Relaxed structures from a DFT study of Nb(CH2)(CH3) adsorbed on Si-terminated NbSi2(10-12)

They can include metastable forms and reference structures, such as a clean host or a free molecule. Learned potentials proposed many of the starting structures, and made any amorphous part.

A slab (C2H5Nb28Si60), relaxed in rev-vdW-DF2 with the first 45 atoms held:
95
Lattice="14.3393 0 0 -4.658 10.7008 0 0 0 25" pbc="T T F"
Si 10.837 1.617 6
Si 6.56 2.243 6.037
Si -0.275 5.184 6
Si 9.787 5.81 6.037
Si 2.952 8.751 6
Si -1.325 9.377 6.037
Si 13.782 0.504 6.487
Si 2.67 4.071 6.487
Si 5.897 7.638 6.487
Nb 8.364 0.541 6.881
Si 4.105 1.081 6.863
Nb 11.592 4.108 6.881
Si 7.332 4.648 6.863
Nb 0.479 7.674 6.881
Si 10.559 8.215 6.863
Nb 0.284 2.986 7.313
Nb 3.511 6.553 7.313
Nb 6.738 10.12 7.313
Nb 1.702 0.082 7.744
Nb 4.929 3.648 7.744
Nb 8.156 7.215 7.744
Si 9.119 3.031 7.763
Si -1.993 6.598 7.763
Si 1.234 10.165 7.763
Si 12.238 1.901 8.138
Si 1.126 5.468 8.138
Si 4.353 9.035 8.138
Si 6.803 2.023 8.588
Si 2.526 2.649 8.626
Si 10.03 5.59 8.588
Si 5.753 6.216 8.626
Si -1.082 9.157 8.588
Si 8.981 9.783 8.626
Si 9.748 0.911 9.076
Si -1.364 4.478 9.076
Si 1.863 8.045 9.076
Nb 4.331 0.947 9.47
Si 0.071 1.487 9.451
Nb 7.558 4.514 9.47
Si 3.298 5.054 9.451
Nb 10.785 8.081 9.47
Si 6.525 8.621 9.451
Nb 10.589 3.393 9.901
Nb -0.523 6.96 9.901
Nb 2.704 10.526 9.901
Nb 12.005 0.472 10.308
Si 5.068 3.41 10.321
Nb 0.883 4.058 10.317
Si 8.314 6.996 10.32
Si -2.805 10.552 10.322
Nb 4.122 7.628 10.356
Si 8.199 2.288 10.729
Si 11.444 5.877 10.72
Si 0.317 9.444 10.717
Si 6.003 5.97 11.148
Si 12.84 3.063 11.178
Si 1.735 6.659 11.211
Si 9.185 9.555 11.237
Si 4.958 10.217 11.205
Si 2.716 2.419 11.251
Si 5.726 1.322 11.727
Si 8.952 4.897 11.678
Si -2.192 8.459 11.725
Nb 0.294 1.373 12.036
Si 10.408 1.872 12
Nb 3.522 4.936 12.043
Nb 6.775 8.513 12.033
Si -0.671 5.476 12.202
Si 2.525 9.03 12.182
Nb 3.361 0.202 12.407
Nb 6.558 3.785 12.425
Nb 9.797 7.335 12.412
Si 1.114 3.796 12.948
Nb 11.183 4.429 12.86
Nb 0.062 8.021 12.881
Si 12.186 0.304 12.998
Nb 8.048 0.921 12.952
Si 4.734 7.013 13.07
Si 4.189 2.629 13.207
Si 7.365 6.222 13.223
Si -3.73 9.781 13.209
Si 4.618 9.317 13.456
Si 12.922 2.65 13.611
Si 1.624 6.122 13.595
Si -2.215 6.851 13.61
Si 1.022 10.431 13.61
Si 8.782 3.4 13.659
Nb 10.555 1.873 14.587
C 4.584 10.629 14.812
H 5.603 10.467 15.25
H 3.858 10.509 15.628
C 11.002 1.909 16.731
H 11.459 2.876 17
H 11.68 1.104 17.06
H 10.05 1.805 17.284

A slab (C2H5Nb28Si60), relaxed in rev-vdW-DF2 with the first 45 atoms held:
95
Lattice="14.3393 0 0 -4.658 10.7008 0 0 0 25" pbc="T T F"
Si 10.837 1.617 6
Si 6.56 2.243 6.037
Si -0.275 5.184 6
Si 9.787 5.81 6.037
Si 2.952 8.751 6
Si -1.325 9.377 6.037
Si 13.782 0.504 6.487
Si 2.67 4.071 6.487
Si 5.897 7.638 6.487
Nb 8.364 0.541 6.881
Si 4.105 1.081 6.863
Nb 11.592 4.108 6.881
Si 7.332 4.648 6.863
Nb 0.479 7.674 6.881
Si 10.559 8.215 6.863
Nb 0.284 2.986 7.313
Nb 3.511 6.553 7.313
Nb 6.738 10.12 7.313
Nb 1.702 0.082 7.744
Nb 4.929 3.648 7.744
Nb 8.156 7.215 7.744
Si 9.119 3.031 7.763
Si -1.993 6.598 7.763
Si 1.234 10.165 7.763
Si 12.238 1.901 8.138
Si 1.126 5.468 8.138
Si 4.353 9.035 8.138
Si 6.803 2.023 8.588
Si 2.526 2.649 8.626
Si 10.03 5.59 8.588
Si 5.753 6.216 8.626
Si -1.082 9.157 8.588
Si 8.981 9.783 8.626
Si 9.748 0.911 9.076
Si -1.364 4.478 9.076
Si 1.863 8.045 9.076
Nb 4.331 0.947 9.47
Si 0.071 1.487 9.451
Nb 7.558 4.514 9.47
Si 3.298 5.054 9.451
Nb 10.785 8.081 9.47
Si 6.525 8.621 9.451
Nb 10.589 3.393 9.901
Nb -0.523 6.96 9.901
Nb 2.704 10.526 9.901
Si 5.08 3.418 10.322
Nb 0.893 4.039 10.308
Si 8.295 6.977 10.321
Nb 4.11 7.625 10.317
Si -2.798 10.563 10.32
Nb 12.007 0.494 10.356
Si 8.202 2.311 10.717
Si 11.426 5.855 10.729
Si 0.332 9.444 10.721
Si 9.23 9.537 11.148
Si 2.731 2.421 11.237
Si 12.842 3.083 11.205
Si 1.728 6.63 11.178
Si 4.963 10.225 11.211
Si 5.943 5.986 11.251
Si 5.693 1.325 11.725
Si 8.953 4.889 11.727
Si -2.16 8.464 11.678
Nb 0.321 1.379 12.033
Nb 3.521 4.939 12.036
Si -0.705 5.439 12
Nb 6.749 8.503 12.043
Si 10.41 1.896 12.182
Si 2.556 9.044 12.202
Nb 3.343 0.202 12.412
Nb 6.588 3.769 12.407
Nb 9.785 7.352 12.425
Nb 7.947 0.887 12.881
Si 4.341 7.363 12.948
Nb 0.071 7.996 12.86
Si 1.074 3.871 12.998
Nb 11.276 4.488 12.953
Si 7.959 10.58 13.07
Si 4.155 2.647 13.209
Si 7.416 6.196 13.207
Si -3.747 9.789 13.223
Si 12.504 2.183 13.457
Si 8.907 3.298 13.61
Si 1.81 6.217 13.61
Si 4.852 9.689 13.595
Si 1.012 10.418 13.61
Si -2.33 6.967 13.659
Nb -0.556 5.439 14.586
C 12.468 3.495 14.812
H -0.854 3.333 15.253
H 11.74 3.376 15.626
C -0.094 5.467 16.727
H 0.365 6.434 16.994
H 0.587 4.662 17.051
H -1.042 5.363 17.286

A slab (C2H5Nb28Si60), relaxed in rev-vdW-DF2 with the first 45 atoms held:
95
Lattice="14.3393 0 0 -4.658 10.7008 0 0 0 25" pbc="T T F"
Si 10.837 1.617 6
Si 6.56 2.243 6.037
Si -0.275 5.184 6
Si 9.787 5.81 6.037
Si 2.952 8.751 6
Si -1.325 9.377 6.037
Si 13.782 0.504 6.487
Si 2.67 4.071 6.487
Si 5.897 7.638 6.487
Nb 8.364 0.541 6.881
Si 4.105 1.081 6.863
Nb 11.592 4.108 6.881
Si 7.332 4.648 6.863
Nb 0.479 7.674 6.881
Si 10.559 8.215 6.863
Nb 0.284 2.986 7.313
Nb 3.511 6.553 7.313
Nb 6.738 10.12 7.313
Nb 1.702 0.082 7.744
Nb 4.929 3.648 7.744
Nb 8.156 7.215 7.744
Si 9.119 3.031 7.763
Si -1.993 6.598 7.763
Si 1.234 10.165 7.763
Si 12.238 1.901 8.138
Si 1.126 5.468 8.138
Si 4.353 9.035 8.138
Si 6.803 2.023 8.588
Si 2.526 2.649 8.626
Si 10.03 5.59 8.588
Si 5.753 6.216 8.626
Si -1.082 9.157 8.588
Si 8.981 9.783 8.626
Si 9.748 0.911 9.076
Si -1.364 4.478 9.076
Si 1.863 8.045 9.076
Nb 4.331 0.947 9.47
Si 0.071 1.487 9.451
Nb 7.558 4.514 9.47
Si 3.298 5.054 9.451
Nb 10.785 8.081 9.47
Si 6.525 8.621 9.451
Nb 10.589 3.393 9.901
Nb -0.523 6.96 9.901
Nb 2.704 10.526 9.901
Nb 12.003 0.51 10.329
Si 5.089 3.421 10.316
Nb 0.895 4.043 10.299
Si 8.295 6.984 10.307
Nb 4.115 7.63 10.318
Si -2.789 10.548 10.322
Si 8.22 2.302 10.718
Si 11.423 5.857 10.718
Si 0.328 9.441 10.739
Si 2.736 2.419 11.232
Si 12.835 3.053 11.163
Si 5.956 5.998 11.249
Si 1.733 6.621 11.173
Si 9.176 9.58 11.222
Si 4.951 10.2 11.176
Si 5.701 1.327 11.712
Si 8.938 4.897 11.713
Si -2.163 8.42 11.734
Nb 0.324 1.398 12.04
Nb 3.546 4.939 12.025
Si -0.716 5.435 11.998
Nb 6.769 8.517 12.039
Si 10.462 1.895 12.241
Si 2.551 9.032 12.203
Nb 3.35 0.202 12.405
Nb 6.586 3.768 12.406
Nb 9.753 7.372 12.405
Nb 7.954 0.881 12.872
Si 1.13 3.881 12.937
Nb 11.236 4.461 12.899
Si 4.393 7.396 12.941
Nb 0.095 7.962 12.936
Si 12.273 0.256 12.966
Si 4.165 2.646 13.2
Si 7.411 6.203 13.216
Si -3.741 9.816 13.191
Si 12.919 2.668 13.57
Si 8.918 3.296 13.599
Si 1.859 6.181 13.595
Si 4.963 9.78 13.583
Si 1.028 10.441 13.612
Si -2.608 6.833 13.851
Nb -0.478 5.327 14.546
H -0.915 8.503 14.703
C -1.189 7.411 14.908
H -1.256 7.391 16.011
H 0.808 3.372 16.276
C 0.314 4.351 16.326
H -0.615 4.234 16.927
H 0.983 5.053 16.856
